Relaxed structures: Fm-3m Pt(111) on Pna21 ZnSiN2(100)

15 cells of Pt(111) on 3 of ZnSiN2(100), with [01-1] along [01-1]; the film is strained by −2.5% and −4.1% in the plane and +4.6% along its normal. The learned potential PET-MAD placed the film on the substrate, for up to three pairs of terminations. DFT then relaxed up to 6 Å on each side of the interface, with the rest of the substrate held and the rest of the film rigid, and the same atoms of each slab alone.

The interface (N84Pt90Si42Zn42), relaxed in r2SCAN+rVV10:
258
Lattice="5.0186 6.2443 0 -10.0373 6.2443 0 0 0 44.8" pbc="T T F"
N -4.53 5.348 6.978
N 0.488 5.348 6.978
N -4.53 11.592 6.978
Zn -7.686 5.465 7.213
Zn -2.667 5.465 7.213
Zn 2.351 5.465 7.213
N 0.771 2.506 7.288
N -4.248 8.75 7.288
N 0.771 8.75 7.288
Si -2.633 2.41 7.537
Si -7.652 8.655 7.537
Si -2.633 8.655 7.537
Zn -0.002 0.754 7.806
N -1.723 3.793 7.755
Si -4.982 3.984 7.83
Si 0.037 3.984 7.83
Zn -5.02 6.998 7.806
Zn -0.002 6.998 7.806
N -6.741 10.037 7.755
N -1.723 10.037 7.755
Si -4.982 10.228 7.83
N -7.021 7.189 8.098
N -2.002 7.189 8.098
N 3.017 7.189 8.098
N -4.557 4.049 9.582
N 0.461 4.049 9.582
N -4.557 10.294 9.582
Zn -2.53 3.928 9.781
Zn 2.489 3.928 9.781
Si -7.542 7.011 9.798
Si -2.523 7.011 9.798
Si 2.495 7.011 9.798
Zn -2.53 10.172 9.781
N -9.261 6.866 9.863
N -4.242 6.866 9.863
N 0.776 6.866 9.863
N -6.748 5.623 10.435
N -1.73 5.623 10.435
N 3.289 5.623 10.435
Si -5.003 5.458 10.509
Si 0.016 5.458 10.509
Si -5.003 11.703 10.509
Zn 0.011 2.342 10.56
Zn -5.007 8.586 10.56
Zn 0.011 8.586 10.56
N -2.026 2.179 10.696
N -7.044 8.423 10.696
N -2.026 8.423 10.696
N -4.543 5.296 12.191
N 0.476 5.296 12.191
N -4.543 11.54 12.191
Zn -7.528 5.467 12.318
Zn -2.509 5.467 12.318
Zn 2.51 5.467 12.318
Si -2.513 2.341 12.374
Si -7.531 8.585 12.374
Si -2.513 8.585 12.374
N 0.771 2.505 12.463
N -4.248 8.749 12.463
N 0.771 8.749 12.463
N -1.739 3.739 13.045
N -6.757 9.984 13.045
N -1.739 9.984 13.045
Si -5.022 3.903 13.134
Si -0.003 3.903 13.134
Si -5.022 10.148 13.134
Zn 0 0.777 13.191
Zn -5.018 7.021 13.191
Zn 0 7.021 13.191
N -7.052 7.193 13.318
N -2.033 7.193 13.318
N 2.985 7.193 13.318
N -4.543 4.071 14.805
N 0.476 4.071 14.805
N -4.543 10.315 14.805
Zn -2.509 3.899 14.932
Zn 2.51 3.899 14.932
Zn -2.509 10.143 14.932
Si -7.531 7.025 14.989
Si -2.513 7.025 14.989
Si 2.506 7.025 14.989
N -9.267 6.862 15.077
N -4.248 6.862 15.077
N 0.771 6.861 15.077
Si -5.022 5.463 15.748
Si -0.003 5.463 15.748
N -6.757 5.627 15.66
N -1.739 5.627 15.66
N 3.28 5.627 15.66
Si -5.022 11.707 15.748
Zn 0 2.345 15.805
Zn -5.018 8.589 15.805
Zn 0 8.589 15.805
N -2.033 2.174 15.932
N -7.052 8.418 15.932
N -2.033 8.418 15.932
N -4.543 5.296 17.42
N 0.476 5.296 17.42
N -4.543 11.54 17.42
Zn -7.528 5.467 17.547
Zn -2.509 5.467 17.547
Zn 2.51 5.467 17.547
Si -2.513 2.341 17.603
Si -7.531 8.585 17.603
Si -2.513 8.585 17.603
N 0.771 2.505 17.692
N -4.248 8.749 17.692
N 0.771 8.749 17.692
N -1.739 3.739 18.274
N -6.757 9.984 18.274
N -1.739 9.984 18.274
Zn 0 0.777 18.419
Si -5.022 3.903 18.363
Si -0.003 3.903 18.363
Zn -5.018 7.021 18.419
Zn 0 7.021 18.419
Si -5.022 10.148 18.363
N -7.052 7.193 18.547
N -2.033 7.193 18.547
N 2.985 7.193 18.547
N -4.538 4.077 20.031
N 0.473 4.068 20.034
N -4.539 10.32 20.025
Zn -2.514 10.159 20.148
Zn -2.507 3.911 20.163
Zn 2.503 3.893 20.166
Si -7.528 7.038 20.238
Si -2.522 7.032 20.222
Si 2.504 7.024 20.209
N -9.267 6.882 20.305
N -4.258 6.869 20.31
N 0.766 6.862 20.286
Si -0.025 5.471 20.949
N -6.753 5.625 20.884
N -1.756 5.637 20.904
N 3.277 5.617 20.863
Si -5.028 11.719 20.949
Si -5.019 5.464 20.982
Zn -5.047 8.595 21.004
Zn -0.018 8.588 20.973
N -2.021 2.181 21.127
Zn 0.006 2.359 21.053
N -2.038 8.443 21.147
N -7.069 8.433 21.219
N 0.466 5.314 22.606
N -4.536 11.567 22.613
N -4.523 5.292 22.661
Si -2.524 2.328 22.799
Zn -7.532 5.423 22.781
Zn 2.475 5.43 22.755
Si -2.536 8.581 22.82
N 0.758 8.713 22.823
Zn -2.516 5.455 22.884
Si -7.538 8.562 22.933
N -4.269 8.763 22.853
N 0.773 2.533 22.994
N -1.72 3.715 23.445
N -6.73 10.014 23.549
N -1.674 9.964 23.485
Si -4.983 10.173 23.549
Zn -0.076 0.792 23.595
Si -4.949 3.864 23.564
Si -0.029 3.963 23.594
Zn -0.056 7.003 23.615
N 2.93 7.128 23.623
Zn -5.023 7.032 23.695
N -7.049 7.087 23.706
N -2.123 7.196 23.745
Pt 3.095 4.454 25.636
Pt -7.524 6.336 25.622
Pt 2.203 7.018 25.559
Pt -3.068 7.793 25.63
Pt -1.627 10.012 25.625
Pt -3.939 3.361 25.713
Pt 0.444 4.887 25.723
Pt -4.233 10.405 25.713
Pt -1.275 2.854 25.983
Pt -4.866 5.807 25.992
Pt -0.195 0.351 26.055
Pt 1.444 2.45 26.068
Pt -2.188 5.348 26.126
Pt -0.441 7.447 26.065
Pt -5.799 8.286 26.097
Pt -7.289 4.829 28.01
Pt 2.435 5.613 27.997
Pt 1.409 8.115 28.126
Pt -3.919 8.933 28.119
Pt -4.61 4.373 28.34
Pt -1.283 8.598 28.314
Pt -4.926 11.426 28.34
Pt -0.945 1.474 28.388
Pt 0.742 3.573 28.405
Pt -0.251 6.045 28.378
Pt -2.938 6.485 28.429
Pt -5.616 6.878 28.442
Pt -8.29 7.285 28.36
Pt -6.627 9.402 28.392
Pt -1.945 3.961 28.456
Pt 1.769 6.788 30.581
Pt -4.248 3.029 30.7
Pt 2.761 4.325 30.712
Pt -7.929 5.948 30.675
Pt 4.442 6.374 30.737
Pt -3.594 7.654 30.732
Pt -1.924 9.733 30.669
Pt -4.587 10.121 30.682
Pt 1.107 2.207 30.784
Pt -1.585 2.623 30.774
Pt 0.093 4.727 30.751
Pt -2.588 5.141 30.798
Pt -5.26 5.537 30.767
Pt -0.919 7.244 30.75
Pt -6.269 8.058 30.784
Pt -1.377 1.219 33.127
Pt 0.296 3.301 33.127
Pt -2.38 3.717 33.127
Pt -5.057 4.133 33.127
Pt 1.969 5.382 33.127
Pt -0.707 5.798 33.127
Pt -3.384 6.215 33.127
Pt -6.061 6.631 33.127
Pt -8.737 7.047 33.127
Pt 0.966 7.88 33.127
Pt -1.711 8.296 33.127
Pt -4.388 8.713 33.127
Pt -7.064 9.129 33.127
Pt -2.715 10.794 33.127
Pt -5.391 11.21 33.127
Pt 0.07 1.783 35.487
Pt -2.606 2.199 35.487
Pt 1.743 3.865 35.487
Pt -0.934 4.281 35.487
Pt -3.61 4.697 35.487
Pt -6.287 5.113 35.487
Pt 3.416 5.946 35.487
Pt 0.739 6.362 35.487
Pt -1.937 6.779 35.487
Pt -4.614 7.195 35.487
Pt -7.29 7.611 35.487
Pt -0.264 8.86 35.487
Pt -2.941 9.276 35.487
Pt -5.617 9.693 35.487
Pt -3.945 11.774 35.487
Pt -0.155 0.26 37.894
Pt 1.518 2.342 37.894
Pt -1.159 2.758 37.894
Pt -3.835 3.174 37.894
Pt 3.191 4.423 37.894
Pt 0.514 4.839 37.894
Pt -2.162 5.256 37.894
Pt -4.839 5.672 37.894
Pt -7.515 6.088 37.894
Pt 2.187 6.921 37.894
Pt -0.489 7.337 37.894
Pt -3.166 7.753 37.894
Pt -5.842 8.17 37.894
Pt -1.493 9.835 37.894
Pt -4.17 10.251 37.894

The strained slab of Fm-3m Pt(111) alone (Pt90), relaxed in r2SCAN+rVV10:
90
Lattice="5.0186 6.2443 0 -10.0373 6.2443 0 0 0 25.6" pbc="T T F"
Pt 0.012 0.305 6.834
Pt 1.685 2.386 6.833
Pt -0.992 2.803 6.833
Pt -3.668 3.219 6.833
Pt 3.357 4.468 6.834
Pt 0.681 4.884 6.834
Pt -1.996 5.301 6.834
Pt -4.672 5.717 6.833
Pt -7.349 6.133 6.833
Pt 2.354 6.966 6.834
Pt -0.323 7.382 6.833
Pt -2.999 7.798 6.833
Pt -5.676 8.214 6.834
Pt -1.326 9.88 6.833
Pt -4.003 10.296 6.833
Pt -1.562 1.534 9.241
Pt 0.111 3.615 9.241
Pt -2.566 4.031 9.241
Pt -5.243 4.447 9.241
Pt 1.784 5.696 9.242
Pt -0.893 6.113 9.242
Pt -3.57 6.529 9.242
Pt -6.246 6.945 9.241
Pt -8.923 7.362 9.241
Pt 0.78 8.194 9.241
Pt -1.897 8.61 9.241
Pt -4.573 9.026 9.241
Pt -7.25 9.443 9.241
Pt -2.901 11.108 9.241
Pt -5.577 11.524 9.242
Pt -0.654 2.503 11.622
Pt -3.331 2.919 11.622
Pt 1.019 4.585 11.622
Pt -1.658 5.001 11.622
Pt -4.334 5.417 11.622
Pt -7.011 5.834 11.622
Pt -9.687 6.25 11.622
Pt 2.692 6.667 11.622
Pt 0.015 7.082 11.622
Pt -2.661 7.499 11.622
Pt -5.338 7.915 11.622
Pt -8.014 8.332 11.622
Pt -0.989 9.58 11.621
Pt -3.665 9.997 11.622
Pt -6.342 10.413 11.622
Pt -1.355 1.351 14.019
Pt 0.318 3.433 14.019
Pt -2.359 3.849 14.019
Pt -5.035 4.265 14.019
Pt 1.991 5.514 14.019
Pt -0.686 5.931 14.019
Pt -3.362 6.347 14.019
Pt -6.039 6.763 14.019
Pt -8.716 7.179 14.019
Pt 0.987 8.012 14.019
Pt -1.69 8.428 14.019
Pt -4.366 8.845 14.019
Pt -7.043 9.261 14.019
Pt -2.693 10.926 14.019
Pt -5.37 11.342 14.019
Pt 0.092 1.915 16.38
Pt -2.585 2.331 16.38
Pt 1.765 3.997 16.38
Pt -0.912 4.413 16.38
Pt -3.589 4.829 16.38
Pt -6.265 5.245 16.38
Pt -8.942 5.662 16.38
Pt 3.438 6.078 16.38
Pt 0.761 6.494 16.38
Pt -1.916 6.911 16.38
Pt -4.592 7.327 16.38
Pt -7.269 7.743 16.38
Pt -0.243 8.992 16.38
Pt -2.919 9.408 16.38
Pt -5.596 9.825 16.38
Pt -0.133 0.392 18.787
Pt 1.54 2.474 18.787
Pt -1.137 2.89 18.787
Pt -3.814 3.306 18.787
Pt 3.212 4.555 18.787
Pt 0.536 4.971 18.787
Pt -2.141 5.388 18.787
Pt -4.817 5.804 18.787
Pt -7.494 6.22 18.787
Pt 2.209 7.053 18.787
Pt -0.468 7.469 18.787
Pt -3.144 7.885 18.787
Pt -5.821 8.302 18.787
Pt -1.472 9.967 18.787
Pt -4.148 10.383 18.787
